Relaxed surfaces of HgBeTe2 (I-42d)

Miller indices refer to the conventional cell with roughly a = 6.2 Å, c = 11.9 Å. A slab's termination, or an adsorbate's site, needn't be the most stable one. Unless it was free, the lattice is the bulk crystal's, which may come from another functional.

A (001) slab (6 Be, 6 Hg and 12 Te atoms), relaxed in r2SCAN with the first 14 atoms held:
24
Lattice="6.1563 0 0 0 6.1563 0 0 0 32.0952" pbc="T T F"
Te 1.86 1.539 11.589
Te 4.296 4.617 11.589
Be 3.078 0 13.075
Hg 0 3.078 13.075
Te 4.617 1.218 14.561
Te 1.539 4.938 14.561
Be 0 0 16.048
Hg 3.078 3.078 16.048
Te 1.218 1.539 17.534
Te 4.938 4.617 17.534
Hg 3.078 0 19.02
Be 0 3.078 19.02
Te 4.617 1.86 20.506
Te 1.539 4.296 20.506
Te 4.411 1.689 8.503
Be 0 3.078 8.494
Te 1.745 4.467 8.503
Hg 0 0 10.077
Be 3.078 3.078 10.096
Hg 0 0 22.038
Be 3.078 3.078 22.003
Te 2.021 1.434 23.564
Te 4.135 4.722 23.564
Hg 0 3.078 23.877
